Relaxed structures: P63/mmc Ru(0001) on P6/mmm AlB2(0001)

9 cells of Ru(0001) on 7 of AlB2(0001), with [2-1-10] along [5-4-10]; the film is strained by −2.4% and −2.4% in the plane and +1.2% along its normal. The learned potential PET-MAD placed the film on the substrate, for up to three pairs of terminations. DFT then relaxed up to 6 Å on each side of the interface, with the rest of the substrate held and the rest of the film rigid, and the same atoms of each slab alone.

The interface (Al28B56Ru54), relaxed in r2SCAN+rVV10:
138
Lattice="-1.4942 7.7639 0 -5.9766 -5.1759 0 0 0 38.4" pbc="T T F"
B -5.964 -3.439 7.114
B -5.963 -1.714 7.115
B -2.975 -1.714 7.115
B -4.47 -0.851 7.114
B -1.481 -0.851 7.114
B -4.469 0.874 7.115
B -1.481 0.874 7.115
B -5.964 1.737 7.114
B -2.975 1.737 7.114
B -5.963 3.462 7.115
B -2.975 3.462 7.115
B -4.47 4.325 7.114
B -1.481 4.325 7.114
B -1.481 6.05 7.115
Al -5.965 -5.166 8.62
Al -4.471 -2.578 8.62
Al -5.965 0.01 8.62
Al -2.976 0.01 8.62
Al -4.471 2.598 8.62
Al -1.482 2.598 8.62
Al -2.977 5.186 8.62
B -5.968 -3.45 10.364
B -5.968 -1.725 10.364
B -2.98 -1.725 10.364
B -4.474 -0.862 10.364
B -1.486 -0.862 10.364
B -4.474 0.863 10.364
B -1.485 0.863 10.364
B -5.968 1.726 10.364
B -2.98 1.726 10.364
B -5.968 3.451 10.364
B -2.98 3.451 10.364
B -4.474 4.314 10.364
B -1.486 4.314 10.364
B -1.485 6.039 10.364
Al -4.482 -2.588 11.963
Al -5.977 0 11.963
Al -2.988 0 11.963
Al 0 0 11.963
Al -4.482 2.588 11.963
Al -1.494 2.588 11.963
Al -2.988 5.176 11.963
B -5.977 -3.451 13.596
B -5.977 -1.725 13.596
B -2.988 -1.725 13.596
B -4.482 -0.863 13.596
B -1.494 -0.863 13.596
B -4.482 0.863 13.596
B -1.494 0.863 13.596
B -5.977 1.725 13.596
B -2.988 1.725 13.596
B -5.977 3.451 13.596
B -2.988 3.451 13.596
B -4.482 4.313 13.596
B -1.494 4.313 13.596
B -1.494 6.039 13.596
Al -5.969 0.007 15.232
Al -5.976 -5.172 15.254
Al -4.474 -2.59 15.26
Al -2.975 0.005 15.258
Al -4.474 2.596 15.259
Al -1.493 2.587 15.258
Al -2.989 5.177 15.258
B -5.96 -3.452 16.821
B -5.957 -1.72 16.828
B -2.967 -1.713 16.819
B -1.486 -0.856 16.834
B -4.462 -0.848 16.832
B -4.474 0.878 16.833
B -5.967 1.732 16.838
B -2.975 1.744 16.831
B -5.975 3.462 16.837
B -2.982 3.455 16.835
B -1.478 4.313 16.839
B -1.486 6.043 16.842
B -1.489 0.872 16.861
B -4.474 4.322 16.864
Al -5.947 0.004 18.419
Al -1.074 2.523 18.643
Al -4.757 2.753 18.64
Al -2.843 4.879 18.642
Al -1.667 7.609 18.608
Al -4.098 -2.248 18.675
Al -2.996 0.435 18.653
Ru -5.398 -2.487 20.741
Ru -3.389 -0.785 20.747
Ru -1.382 0.958 20.67
Ru -3.855 1.794 20.743
Ru -6.347 2.682 20.734
Ru -1.868 3.58 20.738
Ru -4.369 4.399 20.663
Ru -2.35 6.162 20.722
Ru -5.852 0.109 20.814
Ru -5.859 -3.928 22.845
Ru -1.872 -0.472 22.842
Ru -2.365 2.117 22.837
Ru -4.854 2.979 22.847
Ru -2.872 4.71 22.842
Ru -3.865 -2.21 22.852
Ru -6.358 -1.34 22.867
Ru -4.352 0.387 22.869
Ru -6.857 1.262 22.864
Ru -5.35 -2.478 24.982
Ru -3.357 -0.756 24.982
Ru -5.85 0.112 24.985
Ru -1.368 0.975 24.979
Ru -3.855 1.84 24.984
Ru -6.345 2.703 24.984
Ru -1.869 3.565 24.984
Ru -4.354 4.425 24.975
Ru -2.365 6.151 24.983
Ru -5.86 -3.949 27.178
Ru -3.868 -2.223 27.178
Ru -6.358 -1.361 27.178
Ru -1.875 -0.498 27.178
Ru -4.366 0.365 27.178
Ru -6.856 1.227 27.178
Ru -2.373 2.09 27.178
Ru -4.864 2.953 27.178
Ru -2.871 4.678 27.178
Ru -5.36 -2.511 29.347
Ru -3.368 -0.786 29.347
Ru -5.858 0.077 29.347
Ru -1.375 0.94 29.347
Ru -3.866 1.803 29.347
Ru -6.356 2.665 29.347
Ru -1.873 3.528 29.347
Ru -4.364 4.391 29.347
Ru -2.372 6.116 29.347
Ru -5.859 -3.95 31.43
Ru -3.866 -2.225 31.43
Ru -6.357 -1.362 31.43
Ru -1.874 -0.5 31.43
Ru -4.364 0.363 31.43
Ru -6.855 1.226 31.43
Ru -2.372 2.088 31.43
Ru -4.862 2.951 31.43
Ru -2.87 4.676 31.43

The strained slab of P63/mmc Ru(0001) alone (Ru54), relaxed in r2SCAN+rVV10:
54
Lattice="-1.4942 7.7639 0 -5.9766 -5.1759 0 0 0 24" pbc="T T F"
Ru -5.303 -2.436 6.656
Ru -3.311 -0.711 6.656
Ru -5.801 0.152 6.656
Ru -1.319 1.014 6.656
Ru -3.809 1.877 6.656
Ru -6.299 2.74 6.656
Ru -1.817 3.602 6.656
Ru -4.307 4.465 6.656
Ru -2.315 6.19 6.656
Ru -5.803 -3.878 8.736
Ru -3.81 -2.152 8.736
Ru -6.301 -1.29 8.736
Ru -1.818 -0.427 8.736
Ru -4.308 0.436 8.736
Ru -6.799 1.298 8.736
Ru -2.316 2.161 8.736
Ru -4.806 3.024 8.736
Ru -2.814 4.749 8.736
Ru -5.301 -2.43 10.883
Ru -3.309 -0.705 10.883
Ru -5.799 0.158 10.883
Ru -1.317 1.021 10.883
Ru -3.807 1.883 10.883
Ru -6.297 2.746 10.883
Ru -1.815 3.609 10.883
Ru -4.305 4.471 10.883
Ru -2.313 6.197 10.883
Ru -5.806 -3.887 13.071
Ru -3.813 -2.161 13.071
Ru -6.304 -1.299 13.071
Ru -1.821 -0.436 13.071
Ru -4.312 0.426 13.071
Ru -6.802 1.289 13.071
Ru -2.319 2.152 13.071
Ru -4.81 3.014 13.071
Ru -2.817 4.74 13.071
Ru -5.306 -2.449 15.24
Ru -3.314 -0.724 15.24
Ru -5.804 0.139 15.24
Ru -1.321 1.002 15.24
Ru -3.812 1.864 15.24
Ru -6.302 2.727 15.24
Ru -1.819 3.59 15.24
Ru -4.31 4.452 15.24
Ru -2.318 6.178 15.24
Ru -5.805 -3.889 17.323
Ru -3.812 -2.163 17.323
Ru -6.303 -1.301 17.323
Ru -1.82 -0.438 17.323
Ru -4.31 0.425 17.323
Ru -6.801 1.287 17.323
Ru -2.318 2.15 17.323
Ru -4.808 3.013 17.323
Ru -2.816 4.738 17.323

The interface (Al28B56Ru54), relaxed in r2SCAN+rVV10:
138
Lattice="-1.4942 7.7639 0 -5.9766 -5.1759 0 0 0 38.4" pbc="T T F"
Al -5.972 -5.167 7.167
Al -4.478 -2.579 7.167
Al -5.972 0.009 7.167
Al -2.984 0.009 7.167
Al -4.478 2.597 7.167
Al -1.49 2.597 7.167
Al -2.984 5.185 7.167
B -5.972 -3.447 8.949
B -5.97 -1.722 8.948
B -2.982 -1.722 8.948
B -4.477 -0.859 8.949
B -1.489 -0.859 8.949
B -4.476 0.866 8.948
B -1.487 0.866 8.948
B -5.972 1.729 8.949
B -2.983 1.729 8.949
B -5.97 3.454 8.948
B -2.982 3.454 8.948
B -4.477 4.317 8.949
B -1.489 4.317 8.949
B -1.487 6.042 8.948
Al -4.484 -2.584 10.537
Al -5.978 0.004 10.537
Al -2.99 0.004 10.537
Al -0.001 0.004 10.537
Al -4.484 2.592 10.537
Al -1.496 2.592 10.537
Al -2.99 5.18 10.537
B -5.977 -3.451 12.163
B -5.977 -1.725 12.163
B -2.988 -1.725 12.163
B -4.482 -0.863 12.163
B -1.494 -0.863 12.163
B -4.482 0.863 12.163
B -1.494 0.863 12.163
B -5.977 1.725 12.163
B -2.988 1.725 12.163
B -5.977 3.451 12.163
B -2.988 3.451 12.163
B -4.482 4.313 12.163
B -1.494 4.313 12.163
B -1.494 6.039 12.163
Al -4.482 -2.588 13.795
Al -5.977 0 13.795
Al -2.988 0 13.795
Al 0 0 13.795
Al -4.482 2.588 13.795
Al -1.494 2.588 13.795
Al -2.988 5.176 13.795
B -5.982 -3.447 15.415
B -5.982 -1.724 15.409
B -2.992 -1.723 15.413
B -4.482 -0.861 15.398
B -1.495 -0.861 15.401
B -4.487 0.867 15.402
B -1.5 0.869 15.412
B -5.977 1.728 15.411
B -2.987 1.728 15.412
B -5.98 3.454 15.402
B -2.989 3.452 15.416
B -4.483 4.317 15.396
B -1.493 4.313 15.416
B -1.498 6.042 15.398
Al -4.507 -2.582 17.098
Al -5.991 -0.01 17.097
Al -2.989 0.03 17.101
Al -0.02 0.028 17.101
Al -4.471 2.602 17.102
Al -1.505 2.6 17.139
Al -2.984 5.174 17.098
B -2.995 -1.716 18.443
B -5.985 1.734 18.442
B -5.994 -3.466 18.603
B -5.962 -1.737 18.592
B -4.469 -0.855 18.599
B -1.517 -0.865 18.593
B -4.513 0.872 18.602
B -1.536 0.867 18.614
B -3.019 1.765 18.611
B -5.976 3.44 18.593
B -2.984 3.498 18.603
B -4.5 4.346 18.614
B -1.472 4.335 18.591
B -1.489 6.071 18.611
Ru -4.972 -3.507 20.631
Ru -2.978 -1.769 20.579
Ru -5.457 -0.916 20.628
Ru -0.986 -0.06 20.626
Ru -3.487 0.822 20.618
Ru -5.966 1.683 20.58
Ru -1.475 2.535 20.555
Ru -3.965 3.408 20.622
Ru -1.974 5.128 20.63
Ru -5.974 -2.34 22.71
Ru -3.966 -0.625 22.726
Ru -6.471 0.249 22.707
Ru -1.97 1.11 22.702
Ru -4.474 1.955 22.706
Ru -6.951 2.831 22.709
Ru -2.477 3.68 22.706
Ru -4.966 4.557 22.717
Ru -2.984 6.281 22.723
Ru -5.958 1.689 24.849
Ru -4.96 -3.484 24.856
Ru -2.973 -1.763 24.859
Ru -5.461 -0.897 24.859
Ru -0.978 -0.035 24.856
Ru -3.467 0.826 24.855
Ru -1.476 2.552 24.851
Ru -3.967 3.415 24.856
Ru -1.977 5.14 24.857
Ru -5.969 -2.367 27.046
Ru -3.976 -0.642 27.046
Ru -6.467 0.221 27.046
Ru -1.984 1.084 27.046
Ru -4.474 1.946 27.046
Ru -6.965 2.809 27.046
Ru -2.482 3.672 27.046
Ru -4.973 4.534 27.046
Ru -2.98 6.26 27.046
Ru -4.971 -3.517 29.214
Ru -2.979 -1.792 29.214
Ru -5.469 -0.929 29.214
Ru -0.986 -0.066 29.214
Ru -3.477 0.796 29.214
Ru -5.967 1.659 29.214
Ru -1.484 2.522 29.214
Ru -3.975 3.384 29.214
Ru -1.982 5.11 29.214
Ru -5.968 -2.369 31.297
Ru -3.975 -0.643 31.297
Ru -6.465 0.219 31.297
Ru -1.983 1.082 31.297
Ru -4.473 1.945 31.297
Ru -6.964 2.807 31.297
Ru -2.481 3.67 31.297
Ru -4.971 4.532 31.297
Ru -2.979 6.258 31.297
